Relaxed point defects in SrSn3O4 (P-62c)

Each is one defect in a periodic cell, named by the atoms that it adds and removes. Nearby atoms may have rearranged, and its site needn't be the most stable one. Unless it was free, the lattice is the bulk crystal's, which may come from another functional.

One O vacancy (O23Sn18Sr6, charge +2), loosely relaxed in r2SCAN:
47
Lattice="7.5012 0 -5.9704 -3.7506 6.4962 -5.9704 3.7506 6.4962 5.9704" pbc="T T T"
Sn 5.626 5.543 -7.518
Sn 3.705 8.716 -7.482
Sn 1.839 5.353 -7.373
O 2.444 3.833 -6.085
O 5.959 2.556 -5.952
O 6.153 10.426 -6.015
O 6.581 6.502 -5.934
O 2.46 9.173 -5.91
O 0.023 8.6 -4.972
Sr 3.952 10.894 -4.7
Sn 3.691 4.237 -4.505
Sr 7.305 4.429 -4.542
Sn 5.597 1.165 -4.448
Sn 5.624 7.589 -4.423
Sn 1.942 7.851 -4.422
O 7.471 8.656 -4.356
Sn 7.458 10.788 -4.422
Sr -0.07 4.116 -4.332
O 3.72 2.116 -4.221
Sn -1.835 8.022 -4.138
O 6.028 2.552 -2.958
O 2.224 4.065 -3.037
O 6.603 6.458 -3.016
O -1.313 9.991 -3.037
O 5.907 10.591 -3.022
O -0.811 6.746 -2.914
O 2.276 9.438 -2.893
Sn 1.875 11.469 -1.872
Sn 9.532 5.155 -1.666
Sr 3.746 2.377 -1.602
O 7.605 4.329 -1.602
O -0.103 4.369 -1.611
Sn 1.743 5.42 -1.539
Sn 5.762 5.403 -1.479
Sr 7.518 8.637 -1.548
Sn -0.06 2.227 -1.412
Sn 3.719 8.78 -1.405
Sr 0.045 8.546 -1.203
O 3.703 10.931 -0.986
O 6.758 6.561 -0.075
O 2.147 4.043 -0.027
O 2.273 8.895 0.067
Sn 3.654 4.266 1.349
Sn 5.73 7.46 1.489
Sn 1.802 7.53 1.563
O 6.676 6.143 2.819
O 2.314 8.886 3.02

One Sr vacancy (O24Sn18Sr5, charge -2), relaxed in r2SCAN:
47
Lattice="7.5012 0 -5.9704 -3.7506 6.4962 -5.9704 3.7506 6.4962 5.9704" pbc="T T T"
Sn 3.595 8.731 -7.643
Sn 1.804 5.367 -7.493
Sn 5.724 5.44 -7.358
O 5.911 2.373 -6.046
O 6.619 6.685 -6.039
O 2.049 4.068 -5.909
O -0.785 6.247 -5.902
O 2.467 9.045 -5.9
O 5.908 10.609 -5.873
O 3.614 2.173 -4.748
O 0.058 8.544 -4.708
O 7.587 8.775 -4.71
Sr 3.737 10.803 -4.579
Sn 5.455 1.155 -4.463
Sn 3.619 4.288 -4.494
Sn -1.778 7.485 -4.486
Sn 1.93 7.593 -4.525
Sn 5.783 7.685 -4.455
Sn 7.446 10.872 -4.513
Sr -0.003 4.329 -4.309
O 2.3 3.941 -2.939
O -0.823 6.5 -2.942
O 2.174 8.849 -2.906
O 6.265 10.443 -2.878
O 5.662 2.419 -2.848
O 6.745 6.874 -2.819
O -1.185 10.19 -2.822
O 3.746 10.831 -1.943
O 7.488 4.321 -1.659
Sn 9.367 5.239 -1.649
Sn 5.758 5.497 -1.644
O 0.001 4.326 -1.51
Sn 3.74 8.751 -1.531
Sn 1.958 11.892 -1.521
Sr 3.655 2.146 -1.416
Sn -0.069 2.229 -1.394
Sn 1.853 5.311 -1.392
Sr 0.083 8.581 -1.425
Sr 7.544 8.773 -1.433
O 2.486 3.921 -0.069
O 2.476 9.181 0.046
O 6.602 6.289 0.106
Sn 3.753 4.152 1.525
Sn 5.613 7.519 1.452
Sn 1.92 7.708 1.47
O 2.293 9.025 3.016
O 6.579 6.716 3.09

One interstitial O atom (O25Sn18Sr6, charge -2), loosely relaxed in r2SCAN:
49
Lattice="7.5012 0 -5.9704 -3.7506 6.4962 -5.9704 3.7506 6.4962 5.9704" pbc="T T T"
Sn 1.867 5.334 -7.412
Sn 5.659 5.509 -7.407
Sn 3.659 8.654 -7.352
O 1.835 8.841 -6.34
O 5.834 2.452 -6.12
O 2.474 3.841 -6.08
O -0.9 6.631 -6.062
O 6.3 10.436 -6.1
O 6.596 6.746 -6.031
O 4.107 8.454 -5.159
Sr 7.676 4.279 -4.573
Sn 2.052 7.748 -4.58
Sn 3.689 4.287 -4.457
Sr -0.032 4.406 -4.517
Sn -1.791 7.584 -4.461
Sr 3.894 10.819 -4.497
Sn 7.483 10.752 -4.484
Sn 5.66 1.27 -4.415
Sn 5.679 7.383 -4.259
O 0 8.67 -4.258
O 3.747 2.182 -4.169
O 7.456 8.655 -4.145
O 6.266 2.808 -3.191
O 2.101 4.09 -3.093
O -0.862 6.343 -3.063
O 5.938 10.591 -3.06
O 2.339 9.203 -3.039
O 7.371 6.068 -2.905
Sr 3.561 2.119 -1.572
Sn 5.899 5.397 -1.589
Sr -0.086 8.724 -1.599
Sr 7.489 8.668 -1.553
Sn -0.112 2.245 -1.509
Sn 1.828 5.385 -1.508
Sn 9.301 5.4 -1.547
Sn 3.573 8.72 -1.452
Sn 1.934 11.894 -1.512
O -0.028 4.375 -1.236
O 3.746 10.824 -1.182
O 7.566 4.235 -1.014
O 2.44 3.935 -0.128
O 6.708 6.715 -0.131
O 1.988 9.013 -0.108
Sn 3.765 4.248 1.447
Sn 5.721 7.528 1.468
Sn 1.791 7.673 1.468
O 2.455 9.133 2.83
O 2.239 4.081 2.883
O 6.676 6.324 2.895

One interstitial O atom (O25Sn18Sr6, charge -1, atomic moments summing to 0.7 μB), relaxed in r2SCAN:
49
Lattice="7.5012 0 -5.9704 -3.7506 6.4962 -5.9704 3.7506 6.4962 5.9704" pbc="T T T"
Sn 1.869 5.352 -7.431
Sn 5.672 5.485 -7.442
Sn 3.667 8.666 -7.377
O 1.905 8.895 -6.268
O 5.879 2.458 -6.098
O 2.474 3.879 -6.077
O -0.87 6.635 -6.07
O 6.618 6.727 -6.057
O 6.324 10.417 -6.109
O 4.162 8.412 -5.067
Sr 7.614 4.24 -4.565
Sn 2.033 7.729 -4.55
Sn 3.685 4.309 -4.453
Sr -0.012 4.408 -4.544
Sn -1.786 7.577 -4.475
Sr 3.853 10.807 -4.482
Sn 7.49 10.762 -4.466
Sn 5.64 1.243 -4.431
Sn 5.777 7.393 -4.327
O 3.746 2.197 -4.204
O -0.007 8.671 -4.249
O 7.461 8.645 -4.149
O 6.227 2.743 -3.142
O 2.114 4.091 -3.092
O 6.95 6.134 -3.056
O -0.854 6.334 -3.078
O 5.937 10.594 -3.072
O 2.317 9.183 -3.02
Sr 3.627 2.134 -1.569
Sr -0.023 8.693 -1.621
Sn -0.078 2.262 -1.512
Sn 9.361 5.35 -1.482
Sn 1.845 5.372 -1.494
Sn 5.796 5.37 -1.489
Sn 3.612 8.725 -1.481
Sr 7.512 8.691 -1.52
Sn 1.944 11.916 -1.518
O -0.018 4.374 -1.237
O 3.755 10.829 -1.23
O 7.553 4.278 -1.073
O 2.432 3.914 -0.119
O 6.683 6.72 -0.141
O 2.065 8.99 -0.087
Sn 3.739 4.251 1.462
Sn 5.714 7.553 1.471
Sn 1.846 7.682 1.493
O 2.193 4.091 2.884
O 6.672 6.339 2.88
O 2.437 9.152 2.857

One interstitial Sr atom (O24Sn18Sr7, charge +2), loosely relaxed in r2SCAN:
49
Lattice="7.5012 0 -5.9704 -3.7506 6.4962 -5.9704 3.7506 6.4962 5.9704" pbc="T T T"
Sn 1.689 5.197 -7.533
Sn 5.768 5.3 -7.456
Sn 3.738 8.693 -7.428
O 2.088 3.863 -5.987
O -0.944 6.269 -5.973
O 6.846 6.327 -5.979
O 2.266 8.518 -5.98
O 6.228 10.205 -5.973
O 6.347 2.905 -5.931
O 3.903 2.16 -4.747
O -0.139 8.548 -4.683
Sn 3.687 4.299 -4.611
Sn 6.022 1.548 -4.476
Sr 7.798 4.404 -4.523
Sn 1.511 7.262 -4.488
Sn -1.932 7.449 -4.549
Sr -0.203 4.339 -4.428
Sn 5.871 7.159 -4.383
Sr 3.877 9.533 -4.357
Sn 7.534 10.559 -4.429
O 7.534 8.443 -4.199
O 2.544 3.773 -2.969
O -0.951 6.541 -2.993
O 2.044 8.596 -2.973
O 5.999 10.352 -3.039
O 6.231 2.89 -2.938
O 6.831 6.09 -2.918
O 3.524 10.794 -2.06
O 0.139 4.366 -1.855
Sn 2.031 5.285 -1.614
Sn 1.786 11.994 -1.649
Sn 0.072 2.29 -1.529
Sr -0.087 8.493 -1.492
Sr 7.458 8.624 -1.53
Sr 3.752 2.139 -1.406
Sn 9.455 5.19 -1.359
Sn 5.681 5.27 -1.394
Sn 3.466 8.6 -1.423
O 7.484 4.295 -0.719
O 6.244 6.85 -0.131
O 2.327 4.011 -0.011
O 2.114 9.068 0.048
Sr 7.723 5.889 1.4
Sn 3.753 4.148 1.511
Sn 5.533 8.089 1.454
Sn 1.946 7.601 1.57
O 2.264 3.907 3.024
O 6.39 6.91 3.025
O 2.282 8.962 3.078

One interstitial Sn atom (O24Sn19Sr6, charge +4), loosely relaxed in r2SCAN:
49
Lattice="7.5012 0 -5.9704 -3.7506 6.4962 -5.9704 3.7506 6.4962 5.9704" pbc="T T T"
Sn 1.981 5.378 -7.506
Sn 5.611 5.504 -7.503
Sn 3.679 8.586 -7.501
O 5.881 2.705 -6.004
O 2.343 4.075 -5.957
O -0.575 6.543 -6.003
O 6.568 6.469 -5.96
O 2.359 8.939 -5.964
O 5.974 10.25 -6.005
Sn 5.442 1.312 -4.517
Sr 0.154 4.4 -4.483
Sr 7.384 4.401 -4.494
Sn -1.572 7.625 -4.525
O 7.52 8.53 -4.464
O 0.104 8.735 -4.46
Sn 7.394 10.541 -4.509
Sr 3.733 10.701 -4.506
O 3.641 2.205 -4.45
Sn 3.69 4.357 -4.428
Sn 5.646 7.483 -4.424
Sn 1.945 7.645 -4.426
O 6.002 2.495 -2.997
O 6.683 6.43 -2.96
O -0.832 6.553 -2.996
O 2.331 9.07 -2.958
O 6.105 10.414 -2.976
O 2.286 4.01 -2.932
Sr 3.849 2.262 -1.475
Sn -0.206 2.442 -1.526
O 7.41 4.23 -1.508
O -0.015 4.444 -1.527
Sn 9.216 5.107 -1.527
Sn 5.678 5.442 -1.452
Sr -0.008 8.548 -1.483
Sr 7.392 8.698 -1.48
O 3.876 10.784 -1.504
Sn 2.232 11.936 -1.51
Sn 1.889 5.36 -1.435
Sn 3.665 8.69 -1.446
O 2.263 3.908 0.008
O 6.756 6.475 0.016
O 2.24 9.139 0.012
Sn 3.654 4.336 1.506
Sn 5.672 7.492 1.47
Sn 1.934 7.682 1.467
O 2.234 3.858 2.944
O 6.753 6.454 2.904
O 2.231 9.127 2.925
Sn 3.765 6.48 5.93

One interstitial Sn atom (O24Sn19Sr6, charge +2), loosely relaxed in r2SCAN:
49
Lattice="7.5012 0 -5.9704 -3.7506 6.4962 -5.9704 3.7506 6.4962 5.9704" pbc="T T T"
Sn 5.739 5.605 -7.634
Sn 3.861 8.711 -7.368
Sn 1.953 5.191 -7.348
O 6.143 2.72 -6.002
O 6.691 6.432 -5.974
O 2.276 8.374 -6.018
O 2.315 3.765 -5.901
O -0.74 6.405 -5.912
O 6.378 10.678 -5.926
O 0.032 8.791 -4.837
Sr -0.017 3.915 -4.584
Sn -1.842 7.7 -4.619
O 7.524 8.594 -4.561
Sn 1.927 9.84 -4.608
Sn 5.872 1.351 -4.482
Sr 7.294 4.433 -4.455
O 3.963 2.21 -4.371
Sn 3.702 4.285 -4.413
Sn 1.23 6.967 -4.371
Sn 5.697 7.52 -4.45
Sn 7.794 10.697 -4.409
Sr 4.504 11.445 -4.384
O -0.738 6.922 -3.008
O 1.971 8.508 -2.981
O 6.264 2.65 -2.919
O 6.682 6.416 -2.939
O 6.371 10.47 -2.923
O 2.461 3.781 -2.844
O -0.063 4.382 -2.019
Sn 3.64 8.484 -1.65
O 3.802 10.634 -1.726
Sr 3.927 2.063 -1.577
Sn 1.795 5.279 -1.597
Sn 2.088 11.896 -1.558
Sn 0.008 2.282 -1.545
Sn 9.378 5.378 -1.459
Sr 7.615 8.635 -1.47
Sn 5.802 5.451 -1.306
Sr -0.045 8.736 -1.344
O 7.576 4.299 -0.973
O 6.799 6.692 0.001
O 2.352 8.818 -0.045
O 1.82 4.05 0.074
Sn 3.155 4.745 1.455
Sn 1.788 7.506 1.457
Sn 5.855 7.676 1.549
O 2.272 8.814 2.948
O 2.091 3.935 3.024
O 6.825 6.569 3.03

One interstitial Sn atom (O24Sn19Sr6, charge +3, atomic moments summing to 0.7 μB), loosely relaxed in r2SCAN:
49
Lattice="7.5012 0 -5.9704 -3.7506 6.4962 -5.9704 3.7506 6.4962 5.9704" pbc="T T T"
Sn 1.976 5.357 -7.507
Sn 5.627 5.51 -7.51
Sn 3.672 8.608 -7.503
O 5.912 2.614 -6.003
O 2.329 4.05 -5.961
O 6.587 6.453 -5.96
O -0.672 6.559 -5.996
O 2.344 8.957 -5.973
O 6.047 10.337 -6
Sn 5.42 1.266 -4.463
Sr 0.108 4.407 -4.514
Sr 7.38 4.369 -4.522
Sn -1.599 7.675 -4.464
O 7.52 8.521 -4.497
O 0.113 8.75 -4.475
Sr 3.771 10.712 -4.533
O 3.636 2.215 -4.443
Sn 3.671 4.351 -4.434
Sn 5.656 7.486 -4.444
Sn 1.94 7.654 -4.441
Sn 7.457 10.541 -4.445
O 5.985 2.522 -2.985
O 2.251 4.021 -2.957
O 6.66 6.414 -2.974
O -0.792 6.572 -2.976
O 2.37 9.063 -2.979
O 6.104 10.37 -2.956
Sn -0.18 2.416 -1.565
Sn 9.229 5.145 -1.564
O 7.425 4.243 -1.461
O -0.032 4.429 -1.508
Sn 1.862 5.375 -1.453
Sn 5.666 5.433 -1.454
Sn 3.71 8.688 -1.462
O 3.868 10.796 -1.475
Sn 2.202 11.925 -1.546
Sr 3.815 2.268 -1.446
Sr 0.039 8.579 -1.447
Sr 7.404 8.651 -1.447
O 2.273 3.94 -0.003
O 6.71 6.506 -0.001
O 2.266 9.069 -0.011
Sn 0.012 12.978 -0.001
Sn 3.65 4.352 1.502
Sn 5.66 7.503 1.489
Sn 1.932 7.655 1.473
O 2.214 3.847 2.924
O 6.784 6.453 2.895
O 2.227 9.138 2.905

O in place of one Sr atom (O25Sn18Sr5, charge -2), loosely relaxed in r2SCAN:
48
Lattice="7.5012 0 -5.9704 -3.7506 6.4962 -5.9704 3.7506 6.4962 5.9704" pbc="T T T"
Sn 3.478 8.735 -7.784
Sn 1.899 5.439 -7.426
Sn 5.864 5.472 -7.313
O 5.942 2.462 -6.101
O 6.779 6.816 -6.095
O 2.383 8.998 -6.015
O 5.98 10.506 -5.956
O 2.499 4.147 -5.925
O -0.794 6.381 -5.878
O 3.663 1.965 -4.952
Sn 5.565 1.094 -4.612
O 0.114 8.586 -4.552
Sn 1.991 7.616 -4.498
Sr 3.865 10.624 -4.531
Sn 7.456 10.835 -4.544
Sn 3.829 3.907 -4.404
Sr 0.064 4.366 -4.369
Sn 5.713 7.46 -4.426
Sn -1.761 7.558 -4.419
O 7.585 8.751 -4.401
O 5.085 5.345 -4.348
O 5.472 2.516 -3.056
O -0.773 6.492 -2.968
O 2.392 9.001 -2.986
O 6.135 10.607 -2.957
O 2.482 3.837 -2.94
O -1.199 10.232 -2.839
O 6.707 6.895 -2.677
O 7.47 4.28 -1.76
O 0.146 4.358 -1.588
Sn 9.32 5.238 -1.649
Sn 5.733 5.445 -1.622
Sr 7.605 8.893 -1.638
Sr 0.144 8.662 -1.471
Sn 3.781 8.7 -1.454
Sn 2.035 11.87 -1.458
Sn 0.017 2.268 -1.416
Sn 2.028 5.291 -1.434
O 3.865 10.808 -1.431
Sr 3.708 2.041 -1.292
O 2.526 3.876 -0.073
O 2.335 9.033 -0.017
O 6.661 6.019 0.2
Sn 5.673 7.29 1.444
Sn 3.76 4.202 1.537
Sn 1.876 7.665 1.503
O 2.479 9.05 2.936
O 6.725 6.57 3.087

Sr in place of one O atom (O23Sn18Sr7, charge +2), loosely relaxed in r2SCAN:
48
Lattice="7.5012 0 -5.9704 -3.7506 6.4962 -5.9704 3.7506 6.4962 5.9704" pbc="T T T"
Sn 1.725 5.37 -7.466
Sn 5.768 5.539 -7.489
Sn 3.608 8.579 -7.463
O 2.372 3.939 -6.088
O 6.717 6.836 -6.133
O -0.895 7.007 -6.13
O 6.025 2.455 -6.002
O 6.198 10.342 -5.968
O 2.086 8.817 -5.906
Sn -2.574 6.837 -4.713
Sn 3.726 4.309 -4.566
Sr 3.59 10.894 -4.585
Sn 5.574 1.079 -4.505
O 3.762 2.191 -4.498
Sr 7.512 4.082 -4.53
Sr 0.051 4.289 -4.487
Sn 2.791 7.39 -4.48
Sr -0.053 8.587 -4.51
Sn 5.791 7.451 -4.424
Sn 7.258 10.758 -4.264
O 7.466 8.648 -4.039
O -0.932 6.421 -3.298
O 6.754 6.114 -3.219
O 2.264 3.998 -3.057
O 2.284 8.927 -3.07
O 5.603 10.511 -3.074
O 6.029 2.505 -3.017
Sr 3.741 2.232 -1.846
Sn 5.75 5.36 -1.562
Sn 0.008 2.253 -1.48
Sn 9.392 5.249 -1.454
Sn 1.946 5.327 -1.492
Sn 1.906 12.144 -1.519
Sr 7.585 8.709 -1.375
Sn 3.667 8.8 -1.435
O 7.526 4.201 -1.284
Sr 0.118 8.822 -1.301
O 0.068 4.388 -1.236
O 3.603 10.917 -1.129
O 6.684 6.611 -0.177
O 2.579 3.925 0.034
O 2.16 8.949 0.056
Sn 3.538 5.223 1.441
Sn 5.704 7.6 1.378
Sn 1.843 7.698 1.631
O 6.711 6.447 2.835
O 2.536 3.982 2.895
O 2.437 9.126 2.958

Sr in place of one O atom (O23Sn18Sr7, charge +4), loosely relaxed in r2SCAN:
48
Lattice="7.5012 0 -5.9704 -3.7506 6.4962 -5.9704 3.7506 6.4962 5.9704" pbc="T T T"
Sn 1.814 5.351 -7.49
Sn 5.765 5.458 -7.462
Sn 3.611 8.636 -7.474
O 6.047 2.518 -6.01
O 2.281 3.99 -6.005
O 6.693 6.537 -5.953
O 6.059 10.421 -5.958
O -0.952 6.671 -5.887
O 2.168 8.819 -5.9
Sn 5.564 1.101 -4.582
Sn 3.746 4.278 -4.568
O 3.746 2.169 -4.549
Sr 7.38 4.231 -4.486
Sr 0.125 4.314 -4.486
Sn -2.495 6.855 -4.453
Sn 2.822 7.404 -4.473
Sr 0.004 8.653 -4.548
Sr 3.707 10.968 -4.476
Sn 5.771 7.521 -4.429
O 7.51 8.673 -4.443
Sn 7.365 10.758 -4.434
O -0.919 6.679 -3.064
O 2.16 8.846 -3.082
O 6.025 2.445 -3.043
O 2.351 3.993 -3.032
O 6.73 6.462 -3.003
O 5.992 10.437 -2.991
Sr 3.751 2.166 -1.879
Sn -0.031 2.255 -1.518
O 7.492 4.24 -1.506
O 0.078 4.374 -1.461
Sn 1.966 5.312 -1.488
Sn 9.344 5.255 -1.505
Sn 5.715 5.412 -1.519
Sn 3.632 8.761 -1.506
O 3.673 10.869 -1.521
Sn 1.916 12.033 -1.501
Sr 7.506 8.669 -1.442
Sr -0.003 8.659 -1.24
O 6.665 6.479 -0.025
O 2.24 9.042 0.002
O 2.563 3.974 0.075
Sn 5.666 7.619 1.392
Sn 3.448 5.215 1.54
Sn 1.881 7.75 1.53
O 2.518 3.908 2.914
O 6.601 6.553 2.936
O 2.314 9.105 2.961

Sr in place of one O atom (O23Sn18Sr7, charge +3, atomic moments summing to 0.5 μB), loosely relaxed in r2SCAN:
48
Lattice="7.5012 0 -5.9704 -3.7506 6.4962 -5.9704 3.7506 6.4962 5.9704" pbc="T T T"
Sn 1.754 5.371 -7.469
Sn 5.79 5.513 -7.481
Sn 3.615 8.583 -7.464
O 2.371 3.95 -6.079
O 6.732 6.771 -6.095
O -0.934 6.962 -6.069
O 6.022 2.441 -6.026
O 6.185 10.354 -5.977
O 2.149 8.778 -5.895
Sn 3.735 4.289 -4.562
Sn -2.519 6.9 -4.597
Sr 0.004 8.643 -4.559
Sr 3.625 10.92 -4.576
Sn 5.569 1.071 -4.537
O 3.755 2.171 -4.505
Sr 7.475 4.096 -4.528
Sr 0.083 4.306 -4.494
Sn 2.822 7.4 -4.421
Sn 5.796 7.451 -4.427
Sn 7.294 10.754 -4.31
O 7.47 8.648 -4.074
O 6.735 6.14 -3.192
O -0.895 6.487 -3.243
O 2.281 3.994 -3.056
O 2.231 8.948 -3.076
O 5.678 10.53 -3.079
O 6.041 2.472 -3.032
Sr 3.727 2.183 -1.875
Sn 5.728 5.355 -1.554
Sn 0.006 2.246 -1.497
Sn 9.359 5.241 -1.465
Sn 1.96 5.319 -1.492
Sn 1.903 12.123 -1.494
Sr 7.561 8.706 -1.391
Sn 3.633 8.815 -1.446
O 7.505 4.201 -1.295
O 0.084 4.373 -1.255
Sr 0.062 8.772 -1.318
O 3.623 10.925 -1.171
O 6.662 6.596 -0.166
O 2.611 3.959 0.036
O 2.137 8.976 0.025
Sn 5.68 7.606 1.363
Sn 3.485 5.225 1.501
Sn 1.841 7.73 1.599
O 2.493 3.954 2.89
O 6.644 6.455 2.851
O 2.44 9.137 2.936

Sn in place of one O atom (O23Sn19Sr6, charge +2), loosely relaxed in r2SCAN:
48
Lattice="7.5012 0 -5.9704 -3.7506 6.4962 -5.9704 3.7506 6.4962 5.9704" pbc="T T T"
Sn 5.636 5.625 -7.542
Sn 3.732 8.694 -7.519
Sn 1.863 5.31 -7.411
Sn -2.788 6.624 -6.084
O 5.881 2.655 -5.973
O 2.441 3.851 -6.014
O 2.436 9 -5.975
O 6.251 10.393 -5.996
O 6.632 6.455 -5.919
O 0.094 8.815 -4.823
Sr 4.05 10.666 -4.706
Sr 0.071 4.063 -4.476
Sn 3.738 4.247 -4.464
Sr 7.33 4.419 -4.493
Sn 1.873 7.748 -4.459
Sn 5.602 1.171 -4.445
Sn 5.683 7.516 -4.415
O 7.547 8.578 -4.363
Sn 7.577 10.709 -4.397
O 3.737 2.136 -4.116
Sn -1.705 8.201 -4.022
O 6.109 2.618 -3.005
O 2.282 4.076 -2.98
O 6.647 6.362 -3.022
O 2.394 9.224 -2.951
O 6.058 10.515 -3.01
O -0.754 6.928 -2.787
Sn 2.005 11.317 -2.06
O -0.101 4.456 -1.739
Sn 9.503 5.227 -1.559
Sr 7.516 8.681 -1.555
Sr 3.813 2.422 -1.501
Sn 1.766 5.457 -1.55
Sn -0.12 2.402 -1.408
O 7.614 4.312 -1.35
Sn 5.796 5.429 -1.406
Sn 3.777 8.599 -1.442
O 3.797 10.745 -1.163
Sr 0.127 8.583 -1.142
O 6.773 6.737 -0.16
O 2.1 4.091 -0.005
O 2.365 8.828 0.064
Sn 3.614 4.469 1.368
Sn 5.801 7.444 1.509
Sn 1.886 7.48 1.578
O 6.772 5.952 2.597
O 2.329 3.676 2.905
O 2.372 8.891 2.986

Sn in place of one O atom (O23Sn19Sr6, charge +4), loosely relaxed in r2SCAN:
48
Lattice="7.5012 0 -5.9704 -3.7506 6.4962 -5.9704 3.7506 6.4962 5.9704" pbc="T T T"
Sn 5.639 5.6 -7.567
Sn 3.741 8.662 -7.474
Sn 1.883 5.323 -7.409
O 5.966 2.74 -5.961
O 2.439 3.87 -6.013
Sn -3.253 6.485 -5.967
O 6.264 10.359 -6.004
O 6.611 6.425 -5.927
O 2.453 9.077 -5.946
O 0.032 8.714 -4.946
Sr 4.033 10.748 -4.729
Sn 5.645 1.323 -4.461
Sr 0.124 4.063 -4.466
Sn 3.748 4.31 -4.494
Sr 7.368 4.479 -4.488
Sn 5.646 7.489 -4.419
Sn 1.885 7.801 -4.444
O 7.544 8.519 -4.389
Sn 7.544 10.578 -4.325
O 3.784 2.14 -4.189
Sn -1.743 8.154 -4.046
O 6.105 2.624 -2.956
O 2.34 4.076 -2.988
O 6.663 6.418 -2.981
O 5.997 10.46 -2.984
O 2.333 9.337 -2.9
O -0.763 6.913 -2.827
Sn 2.013 11.333 -2.037
O -0.063 4.493 -1.828
Sr 3.837 2.463 -1.561
Sn 9.527 5.088 -1.632
Sn 1.804 5.482 -1.583
Sn -0.095 2.478 -1.465
Sr 7.498 8.638 -1.519
O 7.646 4.308 -1.433
Sn 5.816 5.429 -1.412
Sn 3.777 8.659 -1.421
Sr 0.147 8.498 -1.118
O 3.77 10.832 -1.076
O 6.874 6.612 -0.079
O 2.105 4.099 -0.045
O 2.385 8.821 0.104
Sn 3.635 4.399 1.308
Sn 5.83 7.424 1.509
Sn 1.916 7.475 1.609
O 6.815 6.043 2.721
O 2.352 3.606 2.854
O 2.303 8.929 3

Sn in place of one O atom (O23Sn19Sr6, charge -2), loosely relaxed in r2SCAN:
48
Lattice="7.5012 0 -5.9704 -3.7506 6.4962 -5.9704 3.7506 6.4962 5.9704" pbc="T T T"
Sn 3.904 8.771 -7.582
Sn 1.872 5.367 -7.516
Sn 5.572 5.286 -7.389
O 5.998 2.424 -5.984
O 2.318 3.984 -6.022
O 6.584 6.465 -5.988
O 6.095 10.502 -6.041
O -1.211 6.087 -5.862
O 2.823 8.88 -5.882
Sr 7.526 4.351 -4.582
O 7.519 8.622 -4.637
Sn -0.02 8.651 -4.59
Sr -0.053 4.329 -4.534
Sn 3.697 4.39 -4.509
Sn -2.316 7.186 -4.466
Sn 2.37 7.37 -4.524
Sr 3.79 10.742 -4.512
Sn 7.469 10.747 -4.482
Sn 5.592 1.082 -4.447
O 3.734 2.215 -4.426
Sn 5.714 7.546 -4.425
O -1.118 6.152 -3.057
O 2.73 8.87 -3.101
O 2.236 4.069 -3.009
O 6.059 10.426 -3.001
O 6.074 2.487 -2.949
O 6.738 6.521 -2.947
Sr 3.711 2.273 -1.829
Sn 1.671 5.496 -1.601
O 3.786 10.826 -1.553
Sn 1.875 11.757 -1.61
Sn -0.073 2.174 -1.494
Sn 5.697 5.439 -1.489
O -0.065 4.278 -1.354
O 7.504 4.38 -1.402
Sn 9.296 5.497 -1.438
Sn 3.868 8.709 -1.442
Sr 7.498 8.658 -1.365
Sr 0 8.62 -1.295
O 2.238 4.398 0.002
O 6.613 6.534 0.019
O 2.336 9.023 -0.047
Sn 3.65 4.888 1.472
Sn 5.606 7.595 1.503
Sn 1.895 7.663 1.478
O 2.092 4.463 2.816
O 2.258 9.039 2.985
O 6.574 6.567 3.052

Sn in place of one O atom (O23Sn19Sr6, charge +3, atomic moments summing to 0.5 μB), loosely relaxed in r2SCAN:
48
Lattice="7.5012 0 -5.9704 -3.7506 6.4962 -5.9704 3.7506 6.4962 5.9704" pbc="T T T"
Sn 5.646 5.618 -7.549
Sn 3.731 8.685 -7.51
Sn 1.858 5.313 -7.411
O 5.927 2.692 -5.959
O 2.433 3.87 -6.013
Sn -2.909 6.572 -6.019
O 6.23 10.384 -6.002
O 6.627 6.433 -5.913
O 2.477 9.065 -5.947
O 0.071 8.762 -4.901
Sr 4.025 10.76 -4.736
Sn 5.62 1.226 -4.459
Sr 0.087 4.066 -4.47
Sn 3.738 4.27 -4.475
Sr 7.338 4.449 -4.469
Sn 1.897 7.777 -4.466
Sn 5.655 7.513 -4.423
O 7.536 8.564 -4.392
Sn 7.529 10.654 -4.374
O 3.754 2.133 -4.195
Sn -1.707 8.214 -3.993
O 6.072 2.599 -2.971
O 2.313 4.049 -2.972
O 6.65 6.424 -2.991
O 6.014 10.49 -2.999
O 2.366 9.26 -2.922
O -0.743 6.92 -2.802
Sn 1.999 11.297 -2.071
O -0.085 4.464 -1.791
Sr 3.819 2.416 -1.553
Sn 9.528 5.181 -1.593
Sn 1.786 5.45 -1.558
O 7.637 4.312 -1.462
Sr 7.494 8.645 -1.519
Sn -0.122 2.431 -1.433
Sn 5.796 5.412 -1.431
Sn 3.784 8.625 -1.429
Sr 0.139 8.551 -1.129
O 3.772 10.783 -1.125
O 6.816 6.612 -0.097
O 2.089 4.089 -0.004
O 2.38 8.828 0.087
Sn 3.643 4.43 1.324
Sn 5.806 7.43 1.505
Sn 1.889 7.483 1.592
O 6.795 6.034 2.703
O 2.41 3.652 2.908
O 2.31 8.907 3.006
